Relaxed structures from a DFT study of gaseous Ir(SiH3)(CO)2; name: dicarbonyl(silyl)iridium

They can include metastable forms and fragments. An ion may have rearranged or come apart. Learned potentials proposed many of the starting structures.

The neutral form of Ir(SiH3)(CO)2 (2 C, 3 H, 1 Ir, 2 O and 1 Si atoms, singlet), relaxed in ωB97X-D3(BJ):
9
pbc="F F F"
Ir -0.23 0.882 0.928
Si 0.418 -0.325 -0.916
H -0.726 -0.776 -1.751
H 1.271 0.567 -1.753
H 1.219 -1.53 -0.574
C -1.94 1.027 0.103
O -2.978 0.953 -0.359
C 1.126 -0.054 1.884
O 1.84 -0.745 2.438

The cation of Ir(SiH3)(CO)2 (2 C, 3 H, 1 Ir, 2 O and 1 Si atoms, charge +1, doublet), relaxed in ωB97X-D3(BJ):
9
pbc="F F F"
Ir 0.013 -0.361 1.183
Si -0.014 0.336 -1.084
H 0.82 1.549 -1.192
H 0.573 -0.822 -1.795
H -1.419 0.582 -1.465
C 1.819 0.424 1.331
O 2.84 0.88 1.386
C -1.801 -1.092 0.91
O -2.83 -1.495 0.726

The anion of Ir(SiH3)(CO)2 (2 C, 3 H, 1 Ir, 2 O and 1 Si atoms, charge -1, doublet), relaxed in ωB97X-D3(BJ):
9
pbc="F F F"
Ir -0.701 0.065 1.013
Si 0.571 -0.493 -0.826
H 0.067 -0.039 -2.171
H 1.998 -0.01 -0.844
H 0.736 -1.983 -1.033
C -2.218 0.446 -0.036
O -3.059 0.787 -0.76
C 0.816 0.444 2.062
O 1.791 0.783 2.593
